Relaxed structures: AlP

Superlattices of AlP and AlAs were built with (0001) interfaces. Each has n planes of P and then n of As, and n was varied. Each stands free: its atoms and lattice relaxed, so the two kinds of layer share one in-plane lattice. The two pure crystals are given unstrained, in the same structure.

AlP (P63/mmc), relaxed in r2SCAN (our DFT code):
{"group": "P6_3/mmc", "cell": {"a": 3.593, "c": 5.72}, "sites": [["Al", "2a", 0, 0, 0], ["P", "2c", "1/3", "2/3", 0.25]]}

AlP (P63/mmc), relaxed in LDA (VASP):
{"group": "P6_3/mmc", "cell": {"a": 3.554, "c": 5.731}, "sites": [["Al", "2a", 0, 0, 0], ["P", "2c", "1/3", "2/3", 0.25]]}

AlP (P63/mmc), relaxed in OFR2 (VASP):
{"group": "P6_3/mmc", "cell": {"a": 3.586, "c": 5.739}, "sites": [["Al", "2a", 0, 0, 0], ["P", "2c", "1/3", "2/3", 0.25]]}

AlP (P63/mmc), relaxed in LAK (VASP):
{"group": "P6_3/mmc", "cell": {"a": 3.603, "c": 5.667}, "sites": [["Al", "2a", 0, 0, 0], ["P", "2c", "1/3", "2/3", 0.25]]}

AlP (P63/mmc), relaxed in HSE06 (our DFT code):
{"group": "P6_3/mmc", "cell": {"a": 3.583, "c": 5.718}, "sites": [["Al", "2a", 0, 0, 0], ["P", "2c", "1/3", "2/3", 0.25]]}

Al2AsP (P-6m2), 1 + 1 superlattice, relaxed in r2SCAN (our DFT code):
{"group": "P-6m2", "cell": {"a": 3.66, "c": 5.862}, "sites": [["Al", "2g", 0, 0, 0.2571], ["As", "1e", "2/3", "1/3", 0], ["P", "1d", "1/3", "2/3", 0.5]]}

Al2AsP (P-6m2), 1 + 1 superlattice, relaxed in PBEsol (our DFT code):
{"group": "P-6m2", "cell": {"a": 3.637, "c": 5.904}, "sites": [["Al", "2g", 0, 0, 0.2584], ["As", "1e", "2/3", "1/3", 0], ["P", "1d", "1/3", "2/3", 0.5]]}

Al2AsP (P-6m2), 1 + 1 superlattice, relaxed in LDA (VASP):
{"group": "P-6m2", "cell": {"a": 3.62, "c": 5.881}, "sites": [["Al", "2g", 0, 0, 0.2585], ["As", "1e", "2/3", "1/3", 0], ["P", "1d", "1/3", "2/3", 0.5]]}

Al2AsP (P-6m2), 1 + 1 superlattice, relaxed in OFR2 (VASP):
{"group": "P-6m2", "cell": {"a": 3.653, "c": 5.869}, "sites": [["Al", "2g", 0, 0, 0.2573], ["As", "1e", "2/3", "1/3", 0], ["P", "1d", "1/3", "2/3", 0.5]]}

Al2AsP (P-6m2), 1 + 1 superlattice, relaxed in LAK (VASP):
{"group": "P-6m2", "cell": {"a": 3.695, "c": 5.78}, "sites": [["Al", "2g", 0, 0, 0.2566], ["As", "1e", "2/3", "1/3", 0], ["P", "1d", "1/3", "2/3", 0.5]]}

Al2AsP (P-6m2), 1 + 1 superlattice, relaxed in HSE06 (our DFT code):
{"group": "P-6m2", "cell": {"a": 3.654, "c": 5.852}, "sites": [["Al", "2g", 0, 0, 0.2569], ["As", "1e", "2/3", "1/3", 0], ["P", "1d", "1/3", "2/3", 0.5]]}

Al2AsP (P-3m1), 2 + 2 superlattice, relaxed in PBEsol (our DFT code):
{"group": "P-3m1", "cell": {"a": 3.638, "c": 11.802}, "sites": [["Al", "1a", 0, 0, 0], ["Al", "1b", 0, 0, 0.5], ["Al", "2c", 0, 0, 0.259], ["As", "2d", "1/3", "2/3", 0.1282], ["P", "2d", "1/3", "2/3", 0.6216]]}

Al2AsP (P-3m1), 2 + 2 superlattice, relaxed in LAK (VASP):
{"group": "P-3m1", "cell": {"a": 3.683, "c": 11.633}, "sites": [["Al", "1a", 0, 0, 0], ["Al", "1b", 0, 0, 0.5], ["Al", "2c", 0, 0, 0.2581], ["As", "2d", "1/3", "2/3", 0.1282], ["P", "2d", "1/3", "2/3", 0.6217]]}

Al2AsP (P-3m1), 2 + 2 superlattice, relaxed in HSE06 (our DFT code):
{"group": "P-3m1", "cell": {"a": 3.648, "c": 11.747}, "sites": [["Al", "1a", 0, 0, 0], ["Al", "1b", 0, 0, 0.5], ["Al", "2c", 0, 0, 0.2582], ["As", "2d", "1/3", "2/3", 0.1281], ["P", "2d", "1/3", "2/3", 0.6217]]}

Al2AsP (P-6m2), 3 + 3 superlattice, relaxed in r2SCAN (our DFT code):
{"group": "P-6m2", "cell": {"a": 3.66, "c": 17.593}, "sites": [["Al", "2g", 0, 0, 0.0866], ["Al", "2g", 0, 0, 0.2581], ["Al", "2g", 0, 0, 0.4195], ["As", "1c", "1/3", "2/3", 0], ["As", "2i", "2/3", "1/3", 0.1711], ["P", "1f", "2/3", "1/3", 0.5], ["P", "2h", "1/3", "2/3", 0.3377]]}

Al2AsP (P-6m2), 3 + 3 superlattice, relaxed in PBEsol (our DFT code):
{"group": "P-6m2", "cell": {"a": 3.639, "c": 17.693}, "sites": [["Al", "2g", 0, 0, 0.0868], ["Al", "2g", 0, 0, 0.2591], ["Al", "2g", 0, 0, 0.4198], ["As", "1c", "1/3", "2/3", 0], ["As", "2i", "2/3", "1/3", 0.1715], ["P", "1f", "2/3", "1/3", 0.5], ["P", "2h", "1/3", "2/3", 0.3382]]}

Al2AsP (P-6m2), 3 + 3 superlattice, relaxed in LAK (VASP):
{"group": "P-6m2", "cell": {"a": 3.683, "c": 17.453}, "sites": [["Al", "2g", 0, 0, 0.0866], ["Al", "2g", 0, 0, 0.2584], ["Al", "2g", 0, 0, 0.4196], ["As", "1c", "1/3", "2/3", 0], ["As", "2i", "2/3", "1/3", 0.1713], ["P", "1f", "2/3", "1/3", 0.5], ["P", "2h", "1/3", "2/3", 0.3381]]}

Al2AsP (P-6m2), 3 + 3 superlattice, relaxed in HSE06 (our DFT code):
{"group": "P-6m2", "cell": {"a": 3.649, "c": 17.614}, "sites": [["Al", "2g", 0, 0, 0.0868], ["Al", "2g", 0, 0, 0.2584], ["Al", "2g", 0, 0, 0.4196], ["As", "1c", "1/3", "2/3", 0], ["As", "2i", "2/3", "1/3", 0.1712], ["P", "1f", "2/3", "1/3", 0.5], ["P", "2h", "1/3", "2/3", 0.3379]]}

AlAs (P63/mmc), relaxed in r2SCAN (our DFT code):
{"group": "P6_3/mmc", "cell": {"a": 3.754, "c": 5.923}, "sites": [["Al", "2a", 0, 0, 0], ["As", "2c", "1/3", "2/3", 0.25]]}

AlAs (P63/mmc), relaxed in LDA (VASP):
{"group": "P6_3/mmc", "cell": {"a": 3.713, "c": 5.945}, "sites": [["Al", "2a", 0, 0, 0], ["As", "2c", "1/3", "2/3", 0.25]]}

AlAs (P63/mmc), relaxed in OFR2 (VASP):
{"group": "P6_3/mmc", "cell": {"a": 3.743, "c": 5.938}, "sites": [["Al", "2a", 0, 0, 0], ["As", "2c", "1/3", "2/3", 0.25]]}

AlAs (P63/mmc), relaxed in LAK (VASP):
{"group": "P6_3/mmc", "cell": {"a": 3.801, "c": 5.855}, "sites": [["Al", "2a", 0, 0, 0], ["As", "2c", "1/3", "2/3", 0.25]]}

AlAs (P63/mmc), relaxed in HSE06 (our DFT code):
{"group": "P6_3/mmc", "cell": {"a": 3.743, "c": 5.935}, "sites": [["Al", "2a", 0, 0, 0], ["As", "2c", "1/3", "2/3", 0.25]]}
